Relaxed surfaces of BaLaPd2 (Pmmn)

Miller indices refer to the conventional cell with roughly a = 4.1 Å, b = 4.7 Å, c = 11.4 Å. A slab's termination, or an adsorbate's site, needn't be the most stable one. Unless it was free, the lattice is the bulk crystal's, which may come from another functional.

A (001) slab (2 Ba, 2 La and 4 Pd atoms), relaxed in r2SCAN:
8
Lattice="4.1648 0 0 0 4.6675 0 0 0 24.6169" pbc="T T F"
Ba 1.041 1.167 7.84
Pd 3.124 3.501 8.949
Pd 3.124 1.167 10.59
La 1.041 3.501 11.08
La 3.124 1.167 13.537
Pd 1.041 3.501 14.027
Pd 1.041 1.167 15.668
Ba 3.124 3.501 16.777

A (111) slab (8 Ba, 8 La and 16 Pd atoms), relaxed in r2SCAN:
32
Lattice="6.2554 0 0 2.7728 12.073 0 0 0 26.0272" pbc="T T F"
Ba 3.634 8.466 7.858
Pd 6.746 7.742 8.272
Pd 5.407 2.421 8.403
La 2.322 2.901 8.414
Ba 6.881 11.443 8.631
Pd 1 0.359 9.06
La 5.471 5.22 9.097
Pd 2.304 5.639 9.156
Pd 4.073 7.075 10.928
Pd 2.714 1.606 11.026
La 5.823 1.991 11.238
Ba 7.2 7.969 11.224
Ba 4.068 10.574 11.698
La 2.68 4.509 11.951
Pd 5.792 4.962 12.04
Pd 7.176 11.518 11.957
Pd 6.076 0.713 13.988
La 2.932 1.165 14.076
Pd 7.465 6.229 14.07
Ba 4.317 7.173 14.329
La 6.044 3.684 14.79
Ba 7.44 9.778 14.803
Pd 2.898 4.068 15.001
Pd 4.312 10.672 15.099
Pd 3.308 0.036 16.871
La 0.141 0.454 16.93
Pd 4.612 5.315 16.967
Ba 1.504 6.304 17.397
La 3.29 2.773 17.614
Pd 6.46 3.253 17.624
Pd 7.894 10.005 17.755
Ba 4.751 9.281 18.17

A (112) slab (8 Ba, 8 La and 16 Pd atoms), relaxed in r2SCAN with the first 16 atoms held:
32
Lattice="6.2554 0 0 -0.7098 13.2184 0 0 0 25.6203" pbc="T T F"
Pd 5.401 0.731 10.643
Ba 3.305 10.823 10.737
La 2.274 1.126 10.853
Pd 0.177 11.655 11.181
Pd 0.532 6.015 11.697
La 5.401 3.326 12.025
Ba 3.66 6.847 12.14
Pd 2.274 3.721 12.235
Pd 1.919 12.489 13.385
Ba 0.532 9.362 13.48
La 5.046 12.883 13.595
Pd 3.66 10.194 13.923
Pd 4.015 4.554 14.44
La 2.629 1.865 14.767
Ba 0.887 5.386 14.883
Pd 5.756 2.259 14.978
Ba -0.099 12.425 7.886
Pd 1.799 2.157 8.148
La 5.015 2.656 8.233
Pd 3.734 0.138 8.481
Pd 3.226 7.303 9.183
Ba 0.131 8.137 9.151
La 1.905 4.714 9.423
Pd 5.013 5.098 9.581
Pd 5.435 11.111 16.039
La 2.288 11.495 16.197
Pd 0.966 8.906 16.438
Ba 4.061 8.072 16.469
Pd 1.168 2.853 17.139
La 6.143 0.335 17.387
Pd 3.103 0.834 17.472
Ba 4.291 3.784 17.734

A (110) slab (8 Ba, 8 La and 16 Pd atoms), relaxed in r2SCAN with the first 16 atoms held:
32
Lattice="6.2554 0 0 0 11.6662 0 0 0 26.6763" pbc="T T F"
Pd 5.401 4.14 11.008
La 2.274 4.587 11.008
La 5.401 7.079 11.008
Pd 2.274 7.527 11.008
Ba 4.015 1.425 12.561
Pd 0.887 2.368 12.561
Pd 4.015 9.299 12.561
Ba 0.887 10.242 12.561
Pd 2.629 4.14 14.115
La 5.756 4.587 14.115
La 2.629 7.079 14.115
Pd 5.756 7.527 14.115
Ba 1.242 1.425 15.669
Pd 4.37 2.368 15.669
Pd 1.242 9.299 15.669
Ba 4.37 10.242 15.669
La 4.955 4.6 8.073
La 1.827 7.066 8.073
Pd 1.837 4.244 8.167
Pd 4.965 7.422 8.167
Ba 0.625 1.399 9.273
Ba 3.752 10.267 9.273
Pd 3.722 2.39 9.439
Pd 0.594 9.276 9.439
Pd 6.127 4.146 17.103
La 2.94 4.599 17.121
La 6.067 7.067 17.121
Pd 2.999 7.52 17.103
Pd 1.774 2.271 18.472
Pd 4.901 9.395 18.472
Ba 4.898 1.575 18.906
Ba 1.771 10.091 18.906

A (113) slab (10 Ba, 10 La and 20 Pd atoms), relaxed in r2SCAN with the first 16 atoms held:
40
Lattice="6.2554 0 0 2.063 14.9335 0 0 0 28.587" pbc="T T F"
La 5.401 1.651 12.644
Pd 6.788 4.354 12.816
Ba 3.305 9.257 12.755
Pd 2.274 2 12.923
Pd 4.692 12.348 13.236
Pd 6.433 9.993 13.344
Ba 3.66 5.091 13.404
La 7.819 12.697 13.515
La 4.692 14.644 15.072
Pd 4.015 2.414 15.243
Ba 6.788 7.317 15.183
Pd 5.756 0.06 15.351
Pd 1.919 10.408 15.664
Ba 0.887 3.151 15.832
Pd 3.66 8.053 15.771
La 5.046 10.757 15.943
Ba 2.747 13.188 7.858
Pd 5.824 14.043 8.598
Pd 1.815 1.147 8.653
La 5.027 1.642 8.777
La 1.908 3.45 10.327
Ba 6.099 11.235 10.256
Pd 5.021 3.815 10.545
Pd 3.237 6.039 10.567
Ba 6.404 6.866 10.717
Pd 7.532 14.313 10.799
Pd 2.968 12.032 10.942
La 4.379 14.613 11.172
La 1.877 12.728 17.415
Pd 1.224 0.376 17.645
Pd 4.979 13.028 17.788
Ba 4.044 5.542 17.87
Pd 0.956 6.368 18.02
Pd 5.427 8.593 18.042
Ba 4.349 1.173 18.331
La 2.284 8.957 18.26
La 5.421 10.765 19.81
Pd 2.377 11.261 19.934
Pd 6.687 13.298 19.989
Ba 3.509 14.153 20.729

A (010) slab (6 Ba, 6 La and 12 Pd atoms), relaxed in r2SCAN:
24
Lattice="4.1648 0 0 0 11.6662 0 0 0 27.4687" pbc="T T F"
Ba 1.041 9.899 7.728
Pd 1.041 2.518 8
La 3.124 4.536 8.077
Pd 3.124 7.364 8.286
Ba 3.124 1.322 10.154
Pd 3.124 9.453 10.159
Pd 1.041 4.101 10.316
La 1.041 7.063 10.406
Ba 1.041 10.306 12.502
Pd 1.041 2.288 12.575
La 3.124 4.501 12.591
Pd 3.124 7.571 12.61
Pd 1.041 4.095 14.859
La 1.041 7.165 14.878
Pd 3.124 9.378 14.894
Ba 3.124 1.36 14.966
La 3.124 4.604 17.063
Pd 3.124 7.565 17.153
Pd 1.041 2.213 17.31
Ba 1.041 10.345 17.314
Pd 1.041 4.302 19.183
La 1.041 7.13 19.392
Pd 3.124 9.148 19.469
Ba 3.124 1.768 19.741

A (101) slab (6 Ba, 6 La and 12 Pd atoms), relaxed in r2SCAN with the first 8 atoms held:
24
Lattice="4.6675 0 0 0 12.3873 0 0 0 26.5637" pbc="T T F"
Ba 1.167 7.895 11.822
La 1.167 1.869 11.882
Pd 1.167 4.638 12.871
Pd 1.167 11.466 13.097
Pd 3.501 6.307 13.466
Pd 3.501 0.748 13.693
La 3.501 3.517 14.681
Ba 3.501 9.878 14.741
Ba 1.167 8.533 7.616
La 1.167 3.279 8.201
Pd 1.167 0.673 9.222
Pd 1.167 5.9 9.269
Pd 3.501 7.744 9.507
Pd 3.501 2.204 9.683
Ba 3.501 11.229 10.573
La 3.501 4.916 10.833
La 1.167 0.471 15.731
Ba 1.167 6.544 15.991
Pd 1.167 3.182 16.881
Pd 1.167 10.03 17.057
Pd 3.501 4.713 17.342
Pd 3.501 11.873 17.295
La 3.501 2.107 18.363
Ba 3.501 9.24 18.948

A (131) slab (16 Ba, 16 La and 32 Pd atoms), relaxed in r2SCAN:
64
Lattice="12.3873 0 0 -4.2007 12.6588 0 0 0 27.9567" pbc="T T F"
Pd 7.786 4.514 8.318
Ba -0.787 5.374 8.259
Pd 2.443 4.619 8.464
La 5.152 5.479 8.619
Ba 9.093 1.794 9.123
Pd 6.247 7.991 9.54
Ba -2.177 9.295 9.54
La 3.384 2.1 9.662
Pd 0.958 8.012 9.724
Pd 0.511 3.09 9.941
La 3.604 9.08 9.985
Pd 6.089 3.012 10.072
Pd 4.77 11.687 10.886
Ba 8.102 5.68 11.015
Pd -0.712 11.972 11.007
Ba 0.203 0.151 11.073
La 1.944 5.604 11.115
Pd -0.993 6.76 11.275
La 6.286 0.151 11.44
Pd 4.756 6.598 11.46
Pd 7.838 2.607 12.256
Pd 2.173 2.757 12.313
La 0.441 9.25 12.418
Ba 6.591 9.337 12.38
Ba -1.184 3.738 12.577
Pd -2.372 10.364 12.659
La 5.033 3.793 12.798
Pd 3.261 10.22 12.792
La 3.169 0.25 13.806
Ba 9.323 0.268 13.841
Pd 6.416 6.384 13.838
Pd 0.689 6.472 13.759
Pd 0.371 1.316 14.118
Ba 9.851 7.432 14.116
Pd 6.097 1.228 14.198
La 3.617 7.45 14.15
La 1.754 3.906 15.158
Pd -0.675 10.139 15.164
Pd 4.958 9.995 15.298
Ba 7.97 3.962 15.38
La 2.145 11.108 15.538
Pd 4.614 4.943 15.643
Ba 8.382 11.022 15.577
Pd -1.052 5.093 15.7
Pd 2.03 1.102 16.497
La 0.5 7.549 16.516
Pd 7.78 0.94 16.682
La 4.842 2.096 16.842
Ba 11.071 2.02 16.942
Ba 6.583 7.548 16.884
Pd 3.298 8.387 16.95
Pd -2.184 8.672 17.071
Pd 0.697 4.688 17.884
Pd 6.276 4.61 18.015
La -1.019 11.279 17.972
Pd 1.628 12.347 18.233
La 3.402 5.6 18.295
Ba 4.762 11.064 18.417
Pd -3.661 12.368 18.417
Ba 10.081 5.906 18.834
La 1.634 2.221 19.338
Pd 4.343 3.081 19.493
Pd -0.999 3.185 19.639
Ba 7.573 2.326 19.698

A (032) slab (16 Ba, 16 La and 32 Pd atoms), relaxed in r2SCAN with the first 26 atoms held:
64
Lattice="4.1648 0 0 0 36.2221 0 0 0 28.8608" pbc="T T F"
Pd 1.041 9.377 12.115
Pd 3.124 17.978 12.236
Pd 1.041 35.438 12.41
La 1.041 6.537 12.873
Ba 1.041 15.355 12.936
Ba 3.124 24.476 12.918
La 3.124 33.294 12.982
Pd 3.124 4.393 13.444
Pd 1.041 21.852 13.618
Pd 3.124 30.453 13.739
Pd 1.041 11.691 13.913
Ba 3.124 0.729 14.422
La 1.041 19.012 14.376
Ba 1.041 27.83 14.439
La 3.124 9.547 14.485
Pd 3.124 16.868 14.948
Pd 1.041 34.327 15.121
Pd 3.124 6.706 15.243
Pd 1.041 24.166 15.416
Ba 1.041 4.083 15.942
Ba 3.124 13.204 15.925
La 1.041 31.487 15.879
La 3.124 22.022 15.988
Pd 3.124 29.343 16.451
Pd 1.041 10.58 16.625
Pd 3.124 19.181 16.746
Pd 1.041 33.744 7.979
Ba 3.124 22.683 8.334
La 3.124 31.914 8.593
Pd 1.041 10.164 9.451
Pd 1.041 20.54 9.489
Pd 3.124 29.331 9.573
Ba 1.041 26.716 9.782
Ba 3.124 35.575 9.764
La 1.041 17.761 9.981
La 3.124 8.325 10.068
Pd 3.124 15.783 10.518
Pd 1.041 33.049 10.675
Pd 1.041 23.077 10.757
Pd 3.124 5.679 10.922
Ba 3.124 12.09 11.086
Ba 1.041 3.107 11.291
La 1.041 30.262 11.517
La 3.124 20.835 11.6
Pd 3.124 27.93 11.985
Pd 1.041 0.629 16.876
La 1.041 7.724 17.26
La 3.124 34.519 17.344
Ba 3.124 25.451 17.57
Ba 1.041 16.468 17.775
Pd 1.041 22.88 17.938
Pd 3.124 5.482 18.104
Pd 3.124 31.732 18.186
Pd 1.041 12.775 18.343
La 1.041 20.234 18.793
La 3.124 10.797 18.88
Ba 3.124 1.842 19.078
Ba 1.041 29.206 19.096
Pd 1.041 35.45 19.288
Pd 3.124 8.018 19.372
Pd 3.124 18.394 19.41
La 1.041 32.867 20.268
Ba 1.041 5.875 20.527
Pd 3.124 31.037 20.882

A (121) slab (12 Ba, 12 La and 24 Pd atoms), relaxed in r2SCAN:
48
Lattice="9.5481 0 0 3.6332 11.8425 0 0 0 27.6447" pbc="T T F"
Ba 5.057 0.586 8.344
Pd 6.9 3.373 8.447
Pd 8.406 8.488 8.358
Ba 11.498 8.921 8.734
La 6.801 6.221 8.776
La 9.684 3.526 9.297
Pd 7.912 1.021 9.687
Pd 9.645 6.344 9.841
Pd 4.829 7.959 10.083
Pd 3.018 2.768 10.191
Ba 4.908 11.684 10.328
La 3.091 5.649 10.765
La 6.138 3.043 11.198
Ba 7.9 8.943 11.216
Pd 4.272 0.658 11.564
Pd 6.097 5.999 11.725
Pd 10.879 7.78 11.944
Pd 9.076 2.416 11.987
Ba 10.872 11.33 12.397
La 9.024 5.408 12.662
La 2.414 2.602 13.094
Ba 4.202 8.477 13.137
Pd 0.644 0.227 13.556
Pd 2.42 5.637 13.671
Pd 5.355 2.005 13.974
Pd 7.131 7.416 14.089
Ba 7.207 11.008 14.508
La 5.361 5.041 14.55
La 8.299 2.235 14.982
Ba 10.085 8.155 15.247
Pd 8.247 5.226 15.658
Pd 10.077 11.705 15.701
Pd 1.678 1.643 15.92
Pd 3.503 6.985 16.08
La 1.637 4.6 16.447
Ba 3.508 10.542 16.429
La 4.684 1.994 16.88
Ba 6.5 7.801 17.317
Pd 4.757 4.875 17.453
Pd 6.58 11.526 17.561
Pd 7.678 1.299 17.803
Pd 9.411 6.622 17.958
La 7.639 4.116 18.348
La 0.974 1.421 18.869
Ba 9.459 10.564 18.911
Pd 10.423 4.27 19.197
Ba 2.718 7.057 19.3
Pd 12.55 10.997 19.286
